Relaxed structures from a DFT study of AlI2 adsorbed on Al-terminated Al3Ta(110)

They can include metastable forms and reference structures, such as a clean host or a free molecule. Learned potentials proposed many of the starting structures, and made any amorphous part.

A slab (Al67I2Ta18), relaxed in rev-vdW-DF2 with the first 48 atoms held:
87
Lattice="10.8783 0 0 -2.7196 12.8247 0 0 0 25" pbc="T T F"
Al 1.36 2.138 6
Al 4.079 2.138 6
Al 6.799 2.138 6
Al 9.518 2.138 6
Al -1.36 6.412 6
Al 1.36 6.412 6
Al 4.079 6.412 6
Al 6.799 6.412 6
Al -1.36 10.687 6
Al 1.36 10.687 6
Al 4.079 10.687 6
Al 6.799 10.687 6
Al 0 0 7.36
Ta 2.72 0 7.36
Al 5.439 0 7.36
Ta 8.159 0 7.36
Ta 0 4.275 7.36
Al 2.72 4.275 7.36
Ta 5.439 4.275 7.36
Al 8.159 4.275 7.36
Al 0 8.55 7.36
Ta 2.72 8.55 7.36
Al 5.439 8.55 7.36
Ta 8.159 8.55 7.36
Al 1.36 2.138 8.72
Al 4.079 2.138 8.72
Al 6.799 2.138 8.72
Al 9.518 2.138 8.72
Al -1.36 6.412 8.72
Al 1.36 6.412 8.72
Al 4.079 6.412 8.72
Al 6.799 6.412 8.72
Al -1.36 10.687 8.72
Al 1.36 10.687 8.72
Al 4.079 10.687 8.72
Al 6.799 10.687 8.72
Ta 0 0 10.079
Al 2.72 0 10.079
Ta 5.439 0 10.079
Al 8.159 0 10.079
Al 0 4.275 10.079
Ta 2.72 4.275 10.079
Al 5.439 4.275 10.079
Ta 8.159 4.275 10.079
Ta 0 8.55 10.079
Al 2.72 8.55 10.079
Ta 5.439 8.55 10.079
Al 8.159 8.55 10.079
Al 1.359 2.134 11.403
Al 4.079 2.132 11.408
Al 6.798 2.143 11.41
Al 9.518 2.136 11.416
Al -1.359 6.416 11.403
Al 1.361 6.413 11.416
Al 4.08 6.406 11.41
Al 6.799 6.418 11.408
Al -1.36 10.687 11.411
Al 1.36 10.688 11.413
Al 4.079 10.687 11.419
Al 6.799 10.687 11.413
Ta 2.709 0 12.779
Ta 0 4.275 12.784
Ta 5.439 4.275 12.822
Ta 2.72 8.553 12.784
Ta 8.169 8.55 12.779
Ta 5.439 12.822 12.784
Al 2.705 4.249 12.981
Al 8.173 4.301 12.982
Al 0.009 8.56 13.004
Al 5.444 8.555 13.023
Al 2.715 12.819 13.023
Al 8.149 12.815 13.004
Al 1.33 2.12 14.033
Al 6.834 2.094 14.037
Al -1.33 6.43 14.033
Al 4.044 6.455 14.038
Al -1.36 10.687 14.048
Al 4.028 2.073 14.091
Al 9.52 2.141 14.063
Al 1.358 6.409 14.063
Al 6.851 6.477 14.092
Al 1.357 10.695 14.057
Al 4.079 10.687 14.06
Al 6.802 10.68 14.057
Al 5.441 4.274 15.434
I 4.043 2.715 17.023
I 6.832 5.841 17.023

A slab (Al67I2Ta18), relaxed in rev-vdW-DF2 with the first 48 atoms held:
87
Lattice="10.8783 0 0 -2.7196 12.8247 0 0 0 25" pbc="T T F"
Al 1.36 2.138 6
Al 4.079 2.138 6
Al 6.799 2.138 6
Al 9.518 2.138 6
Al -1.36 6.412 6
Al 1.36 6.412 6
Al 4.079 6.412 6
Al 6.799 6.412 6
Al -1.36 10.687 6
Al 1.36 10.687 6
Al 4.079 10.687 6
Al 6.799 10.687 6
Al 0 0 7.36
Ta 2.72 0 7.36
Al 5.439 0 7.36
Ta 8.159 0 7.36
Ta 0 4.275 7.36
Al 2.72 4.275 7.36
Ta 5.439 4.275 7.36
Al 8.159 4.275 7.36
Al 0 8.55 7.36
Ta 2.72 8.55 7.36
Al 5.439 8.55 7.36
Ta 8.159 8.55 7.36
Al 1.36 2.138 8.72
Al 4.079 2.138 8.72
Al 6.799 2.138 8.72
Al 9.518 2.138 8.72
Al -1.36 6.412 8.72
Al 1.36 6.412 8.72
Al 4.079 6.412 8.72
Al 6.799 6.412 8.72
Al -1.36 10.687 8.72
Al 1.36 10.687 8.72
Al 4.079 10.687 8.72
Al 6.799 10.687 8.72
Ta 0 0 10.079
Al 2.72 0 10.079
Ta 5.439 0 10.079
Al 8.159 0 10.079
Al 0 4.275 10.079
Ta 2.72 4.275 10.079
Al 5.439 4.275 10.079
Ta 8.159 4.275 10.079
Ta 0 8.55 10.079
Al 2.72 8.55 10.079
Ta 5.439 8.55 10.079
Al 8.159 8.55 10.079
Al 1.359 2.137 11.416
Al 4.082 2.142 11.41
Al 6.8 2.132 11.407
Al 9.519 2.134 11.404
Al -1.359 6.412 11.416
Al 1.36 6.416 11.404
Al 4.078 6.418 11.407
Al 6.797 6.407 11.41
Al -1.36 10.687 11.411
Al 1.357 10.686 11.414
Al 4.079 10.687 11.416
Al 6.801 10.688 11.414
Ta 8.17 0.003 12.779
Ta 0 4.275 12.783
Ta 5.439 4.275 12.823
Ta 2.708 8.546 12.779
Ta 8.158 8.556 12.785
Ta 0 12.818 12.786
Al 8.173 4.25 12.982
Al 2.705 4.3 12.98
Al -0.008 8.557 13.001
Al 5.432 8.557 13.024
Al -2.712 12.817 13.002
Al 2.726 12.816 13.025
Al 4.042 2.092 14.037
Al 9.549 2.121 14.033
Al 1.328 6.429 14.032
Al 6.834 6.458 14.036
Al 1.359 2.14 14.063
Al 6.848 2.074 14.091
Al 9.518 6.41 14.063
Al 4.029 6.474 14.091
Al -1.36 10.687 14.052
Al 1.365 10.681 14.054
Al 4.079 10.687 14.06
Al 6.793 10.693 14.054
Al 5.445 4.27 15.435
I 6.836 2.706 17.024
I 4.056 5.84 17.023

A slab (Al67I2Ta18), relaxed in rev-vdW-DF2 with the first 48 atoms held:
87
Lattice="10.8783 0 0 -2.7196 12.8247 0 0 0 25" pbc="T T F"
Al 1.36 2.138 6
Al 4.079 2.138 6
Al 6.799 2.138 6
Al 9.518 2.138 6
Al -1.36 6.412 6
Al 1.36 6.412 6
Al 4.079 6.412 6
Al 6.799 6.412 6
Al -1.36 10.687 6
Al 1.36 10.687 6
Al 4.079 10.687 6
Al 6.799 10.687 6
Al 0 0 7.36
Ta 2.72 0 7.36
Al 5.439 0 7.36
Ta 8.159 0 7.36
Ta 0 4.275 7.36
Al 2.72 4.275 7.36
Ta 5.439 4.275 7.36
Al 8.159 4.275 7.36
Al 0 8.55 7.36
Ta 2.72 8.55 7.36
Al 5.439 8.55 7.36
Ta 8.159 8.55 7.36
Al 1.36 2.138 8.72
Al 4.079 2.138 8.72
Al 6.799 2.138 8.72
Al 9.518 2.138 8.72
Al -1.36 6.412 8.72
Al 1.36 6.412 8.72
Al 4.079 6.412 8.72
Al 6.799 6.412 8.72
Al -1.36 10.687 8.72
Al 1.36 10.687 8.72
Al 4.079 10.687 8.72
Al 6.799 10.687 8.72
Ta 0 0 10.079
Al 2.72 0 10.079
Ta 5.439 0 10.079
Al 8.159 0 10.079
Al 0 4.275 10.079
Ta 2.72 4.275 10.079
Al 5.439 4.275 10.079
Ta 8.159 4.275 10.079
Ta 0 8.55 10.079
Al 2.72 8.55 10.079
Ta 5.439 8.55 10.079
Al 8.159 8.55 10.079
Al 1.358 2.144 11.406
Al 4.077 2.132 11.41
Al 6.799 2.138 11.416
Al 9.518 2.141 11.404
Al 1.36 6.412 11.416
Al 4.082 6.414 11.414
Al 6.799 6.412 11.411
Al 9.516 6.411 11.414
Al -1.358 10.692 11.41
Al 1.361 10.681 11.407
Al 4.08 10.684 11.404
Al 6.799 10.687 11.416
Ta 2.719 0 12.822
Ta 8.159 0 12.783
Ta -0.011 4.272 12.779
Ta 5.439 4.282 12.786
Ta 8.159 8.543 12.786
Ta 2.731 8.553 12.778
Al 10.864 0.025 12.981
Al 2.713 4.283 13.024
Al 8.151 4.283 13.001
Al 0.007 8.542 13.025
Al 5.447 8.542 13.001
Al 2.734 12.8 12.981
Al 4.115 2.184 14.037
Al 9.488 2.154 14.033
Al -1.396 10.642 14.037
Al 4.11 10.671 14.032
Al 6.799 2.135 14.063
Al 1.31 2.2 14.09
Al -1.354 6.405 14.054
Al 1.36 6.412 14.061
Al 4.074 6.419 14.054
Al 6.799 6.412 14.052
Al 1.409 10.623 14.092
Al 6.799 10.69 14.063
Al 2.722 -0.001 15.433
I 1.332 1.563 17.023
I 1.398 11.261 17.021
